Relaxed structures: Ta2CoAl3

In Ta2CoAl3, every Co atom was replaced by Ni, Cu or Pt. Each began in the structure of Ta2CoAl3, and the atoms and the lattice relaxed within its symmetry.

Ta2CoAl3 (R-3m), relaxed in rVV10 (VASP):
{"group": "R-3m", "cell": {"a": 5.102, "c": 11.91}, "sites": [["Al", "9d", 0, 0.5, 0.5], ["Co", "3a", 0, 0, 0], ["Ta", "6c", 0, 0, 0.3771]]}

Ta2CoAl3 (R-3m), relaxed in mBEEF (VASP):
{"group": "R-3m", "cell": {"a": 5.053, "c": 11.597}, "sites": [["Al", "9d", 0, 0.5, 0.5], ["Co", "3a", 0, 0, 0], ["Ta", "6c", 0, 0, 0.3783]]}

Ta2NiAl3 (R-3m), relaxed in rVV10 (VASP):
{"group": "R-3m", "cell": {"a": 5.117, "c": 11.91}, "sites": [["Al", "9d", 0, 0.5, 0.5], ["Ni", "3a", 0, 0, 0], ["Ta", "6c", 0, 0, 0.3775]]}

Ta2NiAl3 (R-3m), relaxed in mBEEF (VASP):
{"group": "R-3m", "cell": {"a": 5.062, "c": 11.635}, "sites": [["Al", "9d", 0, 0.5, 0.5], ["Ni", "3a", 0, 0, 0], ["Ta", "6c", 0, 0, 0.3786]]}

Ta2CuAl3 (R-3m), relaxed in PBEsol (our DFT code):
{"group": "R-3m", "cell": {"a": 5.084, "c": 11.831}, "sites": [["Al", "9d", 0, 0.5, 0.5], ["Cu", "3a", 0, 0, 0], ["Ta", "6c", 0, 0, 0.3779]]}

Ta2CuAl3 (R-3m), relaxed in rVV10 (VASP):
{"group": "R-3m", "cell": {"a": 5.137, "c": 12.012}, "sites": [["Al", "9d", 0, 0.5, 0.5], ["Cu", "3a", 0, 0, 0], ["Ta", "6c", 0, 0, 0.3775]]}

Ta2CuAl3 (R-3m), relaxed in mBEEF (VASP):
{"group": "R-3m", "cell": {"a": 5.074, "c": 11.766}, "sites": [["Al", "9d", 0, 0.5, 0.5], ["Cu", "3a", 0, 0, 0], ["Ta", "6c", 0, 0, 0.3785]]}

Ta2CuAl3 (R-3m), relaxed in r2SCAN+SOC (our DFT code):
{"group": "R-3m", "cell": {"a": 5.097, "c": 11.876}, "sites": [["Al", "9d", 0, 0.5, 0.5], ["Cu", "3a", 0, 0, 0], ["Ta", "6c", 0, 0, 0.3777]]}

Ta2PtAl3 (R-3m), relaxed in rVV10 (VASP):
{"group": "R-3m", "cell": {"a": 5.193, "c": 12.276}, "sites": [["Al", "9d", 0, 0.5, 0.5], ["Pt", "3a", 0, 0, 0], ["Ta", "6c", 0, 0, 0.3794]]}

Ta2PtAl3 (R-3m), relaxed in mBEEF (VASP):
{"group": "R-3m", "cell": {"a": 5.119, "c": 11.991}, "sites": [["Al", "9d", 0, 0.5, 0.5], ["Pt", "3a", 0, 0, 0], ["Ta", "6c", 0, 0, 0.38]]}

Ta2PtAl3 (R-3m), held on the lattice of Ta2CoAl3, relaxed in r2SCAN (our DFT code):
{"group": "R-3m", "cell": {"a": 5.062, "c": 11.784}, "sites": [["Al", "9d", 0, 0.5, 0.5], ["Pt", "3a", 0, 0, 0], ["Ta", "6c", 0, 0, 0.379]]}

Ta2PtAl3 (R-3m), held on the lattice of Ta2CoAl3, relaxed in PBEsol (our DFT code):
{"group": "R-3m", "cell": {"a": 5.052, "c": 11.722}, "sites": [["Al", "9d", 0, 0.5, 0.5], ["Pt", "3a", 0, 0, 0], ["Ta", "6c", 0, 0, 0.3791]]}

Ta2PtAl3 (R-3m), held on the lattice of Ta2CoAl3, relaxed in rVV10 (VASP):
{"group": "R-3m", "cell": {"a": 5.102, "c": 11.91}, "sites": [["Al", "9d", 0, 0.5, 0.5], ["Pt", "3a", 0, 0, 0], ["Ta", "6c", 0, 0, 0.3789]]}

Ta2PtAl3 (R-3m), held on the lattice of Ta2CoAl3, relaxed in mBEEF (VASP):
{"group": "R-3m", "cell": {"a": 5.054, "c": 11.597}, "sites": [["Al", "9d", 0, 0.5, 0.5], ["Pt", "3a", 0, 0, 0], ["Ta", "6c", 0, 0, 0.3796]]}

Ta2PtAl3 (R-3m), held on the lattice of Ta2CoAl3, relaxed in r2SCAN+SOC (our DFT code):
{"group": "R-3m", "cell": {"a": 5.06, "c": 11.786}, "sites": [["Al", "9d", 0, 0.5, 0.5], ["Pt", "3a", 0, 0, 0], ["Ta", "6c", 0, 0, 0.3789]]}
